Relaxed point defects in PaCuY2O6 (R-3m)

Each is one defect in a periodic cell, named by the atoms that it adds and removes. Nearby atoms may have rearranged, and its site needn't be the most stable one. Unless it was free, the lattice is the bulk crystal's, which may come from another functional.

Y in place of one Pa atom (Cu16O96Pa15Y33, charge -2), loosely relaxed in r2SCAN:
160
Lattice="7.5278 -4.3462 -11.5936 0 8.6923 -11.5936 7.5278 4.3462 11.5936" pbc="T T T"
O 7.528 4.346 -20.883
Y 7.528 2.22 -20.129
Y 5.686 5.408 -20.129
Y 9.369 5.409 -20.129
O 7.528 0.017 -15.586
O 5.646 3.259 -15.571
O 9.41 3.26 -15.571
O 3.779 6.511 -15.586
O 7.528 6.519 -15.571
O 11.277 6.511 -15.586
Y 7.528 4.346 -14.676
O 7.528 2.174 -13.782
O 5.647 5.432 -13.782
O 9.409 5.432 -13.781
O 7.528 -2.132 -12.305
O 5.649 1.087 -12.29
O 9.406 1.086 -12.29
O 3.766 4.349 -12.29
O 7.528 4.346 -12.288
O 11.29 4.349 -12.289
O 1.918 7.585 -12.305
O 5.644 7.603 -12.29
O 9.411 7.603 -12.29
O 13.138 7.585 -12.306
Pa 5.663 -1.116 -11.594
Pa 3.764 2.173 -11.594
Pa 7.528 2.165 -11.592
Pa 5.64 5.437 -11.592
Pa 9.416 5.437 -11.592
Pa 1.864 5.462 -11.594
O 7.528 0.01 -10.883
O 5.646 3.259 -10.9
O 9.41 3.26 -10.9
O 3.773 6.514 -10.883
O 7.528 6.519 -10.9
O 11.282 6.514 -10.883
O 5.653 -1.077 -9.39
O 9.403 -1.077 -9.391
O 3.767 2.175 -9.408
O 7.528 2.184 -9.4
O 11.288 2.175 -9.408
O 1.894 5.434 -9.39
O 5.655 5.427 -9.4
O 9.4 5.427 -9.4
O 13.161 5.433 -9.39
O 3.769 8.681 -9.39
O 7.528 8.688 -9.408
O 11.286 8.681 -9.391
Y 3.771 -0.01 -8.514
Y 7.528 -0.002 -8.508
Y 11.284 -0.01 -8.514
Y 1.877 3.271 -8.514
Y 5.646 3.259 -8.512
Y 9.41 3.259 -8.512
Y 13.179 3.271 -8.514
Y 3.762 6.52 -8.508
Y 7.528 6.519 -8.512
Y 11.293 6.52 -8.508
Y 5.633 9.777 -8.514
Y 9.422 9.777 -8.514
O 7.527 -2.129 -7.58
O 5.642 1.098 -7.601
O 9.414 1.099 -7.6
O 3.772 4.336 -7.6
O 7.528 4.346 -7.599
O 11.283 4.336 -7.601
O 1.921 7.584 -7.579
O 5.658 7.603 -7.601
O 9.397 7.603 -7.6
O 13.135 7.583 -7.579
Cu 3.764 -2.173 -5.796
Cu 7.528 -2.144 -5.781
Cu 1.907 1.102 -5.814
Cu 5.652 1.096 -5.797
Cu 9.404 1.096 -5.797
Cu 13.148 1.101 -5.814
Cu 0 4.346 -5.796
Cu 3.775 4.346 -5.797
Cu 7.528 4.346 -5.796
Cu 11.28 4.346 -5.797
Cu 1.908 7.591 -5.781
Cu 5.652 7.596 -5.797
Cu 9.404 7.596 -5.797
Cu 13.148 7.59 -5.781
Cu 7.528 10.836 -5.814
O 1.921 1.109 -4.015
O 5.659 1.089 -3.994
O 9.397 1.089 -3.994
O 13.135 1.109 -4.015
O 7.528 4.346 -3.993
O 3.772 4.356 -3.994
O 11.283 4.356 -3.994
O 5.642 7.594 -3.994
O 9.414 7.594 -3.994
O 7.528 10.821 -4.015
Y 5.634 -1.084 -3.08
Y 9.422 -1.085 -3.08
Y 3.762 2.172 -3.086
Y 7.528 2.172 -3.082
Y 11.293 2.172 -3.086
Y 1.877 5.421 -3.08
Y 5.645 5.433 -3.082
Y 9.41 5.433 -3.082
Y 13.178 5.421 -3.08
Y 3.772 8.702 -3.08
Y 7.528 8.694 -3.086
Y 11.284 8.702 -3.08
O 3.769 0.011 -2.204
O 7.528 0.004 -2.186
O 11.286 0.011 -2.204
O 1.894 3.259 -2.204
O 5.655 3.265 -2.194
O 9.401 3.265 -2.194
O 13.161 3.258 -2.204
O 3.767 6.517 -2.186
O 7.528 6.508 -2.194
O 11.289 6.518 -2.186
O 5.653 9.768 -2.204
O 9.403 9.769 -2.204
O 3.773 2.178 -0.711
O 7.528 2.173 -0.695
O 11.283 2.178 -0.711
O 5.646 5.433 -0.695
O 9.41 5.433 -0.695
O 7.527 8.682 -0.712
Y 0 0 -0.001
Pa 3.73 0 -0.001
Pa 7.527 -0.001 0
Pa 11.326 -0.001 0
Pa 1.865 3.23 0
Pa 5.639 3.255 -0.002
Pa 9.416 3.256 -0.002
Pa 3.763 6.519 0
Pa 7.528 6.527 -0.002
Pa 5.663 9.809 0
O 1.918 1.107 0.711
O 5.644 1.089 0.695
O 9.411 1.089 0.695
O 13.138 1.107 0.711
O 3.765 4.343 0.695
O 7.527 4.346 0.693
O 11.29 4.343 0.695
O 5.649 7.606 0.695
O 9.407 7.606 0.695
O 7.528 10.824 0.711
O 5.646 3.26 2.187
O 9.409 3.26 2.187
O 7.528 6.518 2.187
Y 7.528 4.346 3.082
O 3.779 2.181 3.993
O 7.528 2.173 3.976
O 11.277 2.181 3.993
O 5.645 5.432 3.976
O 9.41 5.433 3.977
O 7.528 8.675 3.993
Cu 3.764 2.173 5.797
Y 5.687 3.283 8.534
Y 9.369 3.284 8.534
Y 7.528 6.472 8.535
O 7.528 4.346 9.289
